Relaxed point defects in MgZnCdMnTi4O12 (P1)

Each is one defect in a periodic cell, named by the atoms that it adds and removes. Nearby atoms may have rearranged, and its site needn't be the most stable one. Unless it was free, the lattice is the bulk crystal's, which may come from another functional.

One Ti vacancy (Cd6Mg6Mn6O72Ti23Zn6), relaxed in r2SCAN+U:
119
Lattice="5.146 9.9009 -0.0157 7.7146 2.2906 8.5003 -0.0045 -17.1353 -8.4688" pbc="T T T"
O 1.651 -11.648 -6.792
O 4.161 -6.713 -6.757
O 3.494 -9.738 -5.875
O 6.047 -4.77 -5.88
O 4.273 -12.12 -5.52
O 6.83 -7.174 -5.524
Ti 2.536 -11.319 -5.193
Ti 5.13 -6.459 -5.138
O 3.549 -14.941 -4.831
O 1.11 -10.08 -4.801
O 6.117 -10.035 -4.841
O 3.571 -5.105 -4.831
Zn 5.153 -13.366 -4.222
Zn 2.467 -8.479 -4.228
Zn 5.162 -3.617 -4.173
Zn 7.706 -8.441 -4.148
O 4.317 -7.732 -4
O 7.056 -2.837 -3.886
O 5.887 -5.523 -3.403
O 3.378 -10.469 -3.339
O 0.813 -5.556 -3.336
Mn 5.087 -9.489 -3.078
Mn 7.745 -4.513 -3.085
Mn 5.095 0.21 -3.143
Mn 2.589 -4.636 -2.992
O 6.414 -8.265 -2.69
O 9.253 -3.199 -2.514
O 6.676 1.713 -2.485
O 4.092 -3.329 -2.44
Ti 7.659 -11.641 -2.165
Ti 10.052 -6.773 -2.167
Ti 7.703 -1.775 -2.16
Ti 5.111 3.11 -2.185
Ti 5.243 -6.781 -2.104
Ti 2.497 -1.854 -2.12
O 8.506 -5.787 -1.953
O 5.983 -10.895 -1.762
O 3.365 -5.955 -1.847
O 6.026 -1.094 -1.726
O 9.674 -8.598 -1.556
O 6.802 -13.381 -1.258
O 4.24 -8.423 -1.289
O 6.852 -3.496 -1.288
O 4.238 1.44 -1.293
O 1.669 -3.523 -1.229
Ti 5.048 7.058 -0.971
Ti 5.125 -2.847 -0.875
Ti 10.241 -2.828 -0.878
Ti 2.51 2.119 -0.941
Ti 7.647 2.13 -0.932
O 11.26 -6.376 -0.763
O 8.749 -11.29 -0.699
O 6.025 -6.129 -0.697
O 3.641 -1.417 -0.708
O 8.774 -1.374 -0.713
O 6.186 3.532 -0.705
Mg 7.672 -5.061 -0.113
Mg 5.106 0.038 -0.052
Mg 7.663 -14.827 -0.031
Mg 5.147 -9.816 -0.039
Mg 2.556 -4.939 -0.02
O 9.482 -4.026 0.295
O 1.779 0.912 0.288
O 6.939 0.923 0.291
O 4.36 5.856 0.275
O 4.352 -3.994 0.368
O 6.836 -9.058 0.606
O 10.769 -1.906 0.847
O 3.062 3.063 0.817
O 8.256 3.068 0.821
O 5.614 8.022 0.822
O 5.665 -1.886 0.863
O 8.233 -6.683 0.955
Cd 7.671 -11.055 1.213
Cd 10.285 -6.121 1.177
Cd 2.527 -1.174 1.171
Cd 7.71 -1.158 1.166
Cd 5.103 3.76 1.168
Cd 5.168 -6.165 1.253
O 4.182 0.545 1.743
O 6.77 5.471 1.739
O 6.738 -4.378 1.797
O 9.332 0.507 1.79
Ti 7.718 -8.122 1.855
Ti 5.125 -3.182 2.132
Ti 10.284 -3.194 2.133
Ti 2.56 1.76 2.086
Ti 7.775 1.767 2.117
Ti 5.152 6.684 2.069
O 6.09 2.501 2.644
O 8.632 7.455 2.635
O 8.615 -2.44 2.678
O 11.245 2.469 2.735
O 9.396 -4.851 2.979
O 6.853 0.083 2.962
O 9.407 5.034 2.976
O 12 -0.018 3.153
Ti 5.176 0.861 3.345
Ti 7.709 5.801 3.342
Ti 7.717 -4.117 3.361
Ti 10.409 0.811 3.361
O 8.726 2.173 3.651
O 6.091 -2.785 3.767
Zn 7.785 -1.203 4.219
Zn 10.266 3.726 4.28
O 9.559 9.445 4.524
O 12.141 4.535 4.578
O 6.989 4.557 4.583
O 9.649 -0.606 4.666
O 5.769 1.666 5.088
O 8.437 6.699 5.1
O 10.893 1.658 5.153
Mn 7.653 2.545 5.421
Mn 10.344 7.641 5.437
O 6.81 -0.957 5.901
O 9.26 4.048 5.986
O 11.171 6.177 6.711
O 8.57 1.198 6.8
Mg 10.237 7.265 8.379
